Relaxed structures: Pb(111) on TiN(110) (rock salt structure)

The metal film is strained to fit the substrate, and the learned potential PET-MAD placed it. DFT then relaxed the substrate's upper half and the film's two nearest planes, with the rest of the film rigid.

The strained film alone (28 Pb atoms), relaxed in r2SCAN+rVV10:
28
Lattice="-5.9753 0 0 -2.9876 -12.6754 0 0 0 29.6298" pbc="T T F"
Pb -5.155 -12.506 15.379
Pb -8.114 -10.752 15.398
Pb -5.184 -8.888 15.386
Pb -2.199 -7.078 15.409
Pb -5.181 -5.266 15.389
Pb -2.19 -3.454 15.383
Pb -5.161 -1.634 15.375
Pb -7.175 -12.569 18.064
Pb -4.192 -10.76 18.08
Pb -7.164 -8.956 18.076
Pb -4.175 -7.136 18.07
Pb -7.164 -5.325 18.073
Pb -4.176 -3.513 18.07
Pb -1.203 -1.708 18.079
Pb -3.328 -12.623 21.012
Pb -6.315 -10.812 21.012
Pb -3.328 -9.001 21.012
Pb -6.315 -7.19 21.012
Pb -3.328 -5.38 21.012
Pb -6.315 -3.569 21.012
Pb -3.328 -1.758 21.012
Pb -5.319 -12.623 23.872
Pb -8.307 -10.812 23.872
Pb -5.319 -9.001 23.872
Pb -2.332 -7.19 23.872
Pb -5.319 -5.38 23.872
Pb -2.332 -3.569 23.872
Pb -5.319 -1.758 23.872

The substrate's slab alone (36 N and 36 Ti atoms), relaxed in r2SCAN+rVV10:
72
Lattice="-5.9753 0 0 -2.9876 -12.6754 0 0 0 29.6298" pbc="T T F"
N -7.469 -8.45 5.5
N -4.482 -8.45 5.5
N -4.482 -4.224 5.5
N -1.494 -4.224 5.5
N -4.482 0.001 5.5
N -1.494 0.001 5.5
Ti -7.469 -10.563 5.639
Ti -4.482 -10.563 5.639
Ti -4.482 -6.338 5.639
Ti -1.494 -6.338 5.639
Ti -4.482 -2.113 5.639
Ti -1.494 -2.113 5.639
N -5.975 -10.563 6.949
N -2.988 -10.563 6.949
Ti -5.976 -8.45 6.859
Ti -2.988 -8.45 6.859
N -5.975 -6.338 6.949
N -2.988 -6.338 6.949
Ti -5.976 -4.225 6.859
Ti -2.988 -4.225 6.859
N -5.975 -2.113 6.949
N -2.988 -2.113 6.949
Ti -2.989 0 6.859
Ti -0.001 0 6.859
Ti -7.469 -10.563 8.447
Ti -4.481 -10.563 8.447
N -7.469 -8.45 8.447
N -4.481 -8.45 8.447
Ti -4.481 -6.338 8.447
Ti -1.494 -6.338 8.447
N -4.481 -4.225 8.447
N -1.494 -4.225 8.447
Ti -4.481 -2.112 8.447
Ti -1.494 -2.112 8.447
N -4.481 0 8.447
N -1.494 0 8.447
N -5.975 -10.563 9.948
N -2.988 -10.563 9.948
N -5.975 -6.338 9.948
N -2.988 -6.338 9.948
N -5.975 -2.113 9.948
N -2.988 -2.113 9.948
Ti -5.975 -8.45 9.974
Ti -2.987 -8.45 9.974
Ti -5.975 -4.225 9.974
Ti -2.987 -4.225 9.974
Ti -2.987 0 9.974
Ti 0 0 9.974
Ti -7.469 -10.563 11.545
Ti -4.482 -10.563 11.545
N -7.469 -8.451 11.459
N -4.482 -8.451 11.459
Ti -4.482 -6.338 11.545
Ti -1.494 -6.338 11.545
N -4.482 -4.226 11.459
N -1.494 -4.226 11.459
Ti -4.482 -2.113 11.545
Ti -1.494 -2.113 11.545
N -4.482 0 11.459
N -1.494 0 11.459
Ti -5.975 -8.451 12.77
Ti -2.988 -8.451 12.77
Ti -5.975 -4.226 12.77
Ti -2.988 -4.226 12.77
Ti -2.988 -0.001 12.77
Ti 0 -0.001 12.77
N -5.975 -10.563 12.903
N -2.987 -10.563 12.903
N -5.975 -6.338 12.903
N -2.987 -6.338 12.903
N -5.975 -2.113 12.903
N -2.987 -2.113 12.903

The strained film alone (28 Pb atoms), relaxed in r2SCAN+rVV10:
28
Lattice="-5.9753 0 0 -2.9876 -12.6754 0 0 0 29.6298" pbc="T T F"
Pb -4.968 -12.559 15.062
Pb -7.955 -10.748 15.062
Pb -4.968 -8.937 15.062
Pb -1.98 -7.126 15.062
Pb -4.968 -5.316 15.062
Pb -1.98 -3.505 15.062
Pb -4.968 -1.694 15.062
Pb -6.93 -12.601 17.747
Pb -3.942 -10.791 17.747
Pb -6.93 -8.98 17.747
Pb -3.942 -7.169 17.747
Pb -6.93 -5.358 17.747
Pb -3.942 -3.548 17.747
Pb -0.955 -1.737 17.747
Pb -3.054 -12.601 20.702
Pb -6.041 -10.79 20.702
Pb -3.054 -8.979 20.702
Pb -6.041 -7.168 20.702
Pb -3.054 -5.358 20.702
Pb -6.041 -3.547 20.702
Pb -3.054 -1.736 20.702
Pb -5.045 -12.601 23.562
Pb -8.033 -10.79 23.562
Pb -5.045 -8.979 23.562
Pb -2.058 -7.169 23.562
Pb -5.045 -5.358 23.562
Pb -2.058 -3.547 23.562
Pb -5.045 -1.736 23.562
